Relaxed point defects in TiCu5Ba4La2O14 (P4/mmm)

Each is one defect in a periodic cell, named by the atoms that it adds and removes. Nearby atoms may have rearranged, and its site needn't be the most stable one. Unless it was free, the lattice is the bulk crystal's, which may come from another functional.

One interstitial O atom (Ba16Cu20La8O57Ti4), relaxed in r2SCAN with the lattice free:
105
Lattice="0 -7.8606 0 -7.8887 7.8606 0 19.7216 -19.6514 -23.6413" pbc="T T T"
O 15.77 -19.665 -21.682
O 11.83 -15.735 -21.691
O 15.771 -15.735 -21.691
O 11.831 -11.804 -21.682
Ba 17.745 -21.629 -21.6
Ba 13.8 -17.7 -21.596
Ba 17.745 -17.701 -21.6
Ba 13.8 -13.769 -21.596
Cu 15.77 -19.665 -19.65
Cu 11.831 -15.735 -19.647
Cu 15.77 -15.735 -19.647
Cu 11.831 -11.804 -19.65
O 15.77 -21.63 -19.317
O 13.8 -19.665 -19.312
O 11.831 -17.7 -19.317
O 15.77 -17.7 -19.317
O 9.856 -15.735 -19.333
O 13.8 -15.735 -19.317
O 11.831 -13.77 -19.317
O 9.856 -11.804 -19.335
La 13.8 -17.698 -17.793
La 9.856 -13.771 -17.815
La 13.8 -13.771 -17.793
La 9.856 -9.838 -17.815
O 11.829 -17.7 -16.172
O 9.856 -15.735 -16.183
O 7.884 -13.77 -16.172
O 11.829 -13.77 -16.172
O 9.856 -11.804 -16.202
O 7.884 -9.839 -16.172
O 5.912 -7.874 -16.178
O 5.912 -11.804 -16.138
Cu 11.836 -15.735 -16.002
Cu 7.889 -11.804 -16
Cu 11.823 -11.804 -16
Cu 7.876 -7.874 -16.002
Ba 9.856 -13.782 -14.133
Ba 5.912 -13.726 -14.06
Ba 5.912 -9.883 -14.06
Ba 9.856 -9.827 -14.133
O 8.036 -11.804 -13.616
O 3.963 -7.874 -13.601
O 7.86 -7.874 -13.601
O 3.787 -3.944 -13.616
Cu 4.039 -11.804 -11.827
O 5.912 -11.804 -11.827
Cu 7.784 -11.804 -11.827
Cu 3.947 -7.874 -11.827
Cu 7.877 -7.874 -11.827
O 3.963 -7.874 -10.054
O 7.86 -7.874 -10.054
O 8.036 -11.804 -10.038
O 3.787 -3.944 -10.038
Ba 5.912 -13.726 -9.594
Ba 5.912 -9.883 -9.594
Ba 1.967 -5.921 -9.522
Ba 1.967 -1.967 -9.522
Cu 3.948 -7.874 -7.652
Cu 0 -3.944 -7.654
Cu 3.935 -3.944 -7.654
Cu -0.013 -0.013 -7.652
O 5.912 -11.804 -7.516
O 3.94 -9.839 -7.482
O 1.967 -7.874 -7.471
O 5.912 -7.874 -7.476
O -0.005 -5.909 -7.482
O 3.94 -5.909 -7.482
O 1.967 -3.944 -7.453
O -0.005 -1.978 -7.482
La -1.977 -1.977 -5.861
La -1.977 1.95 -5.861
La 1.967 -5.91 -5.839
La 1.967 -1.978 -5.839
O 1.967 -7.874 -4.321
O -0.007 -5.909 -4.337
O -1.977 -3.944 -4.342
O 1.967 -3.944 -4.319
O -3.947 -1.978 -4.337
O -0.007 -1.978 -4.337
O -1.977 -0.013 -4.337
O -3.947 1.951 -4.337
Cu -0.007 -3.944 -4.004
Cu -3.946 -0.013 -4.007
Cu -0.007 -0.013 -4.007
Cu -3.946 3.917 -4.004
Ba -1.977 -1.979 -2.058
Ba -5.921 1.953 -2.054
Ba -1.977 1.952 -2.058
Ba -5.921 5.881 -2.054
O -0.007 -3.944 -1.972
O -3.947 -0.013 -1.963
O -0.006 -0.013 -1.963
O -3.946 3.917 -1.972
O -0.005 -5.909 -0.006
O -1.977 -3.944 -0.008
Ti -0.005 -3.944 -0.003
O -3.949 -1.979 -0.006
O -0.005 -1.979 -0.006
O -5.921 -0.013 -0.004
Ti -3.949 -0.013 -0.01
O -1.977 -0.013 -0.002
Ti -0.005 -0.013 -0.01
O -3.949 1.952 -0.006
O -5.921 3.917 -0.01
Ti -3.949 3.917 -0.003
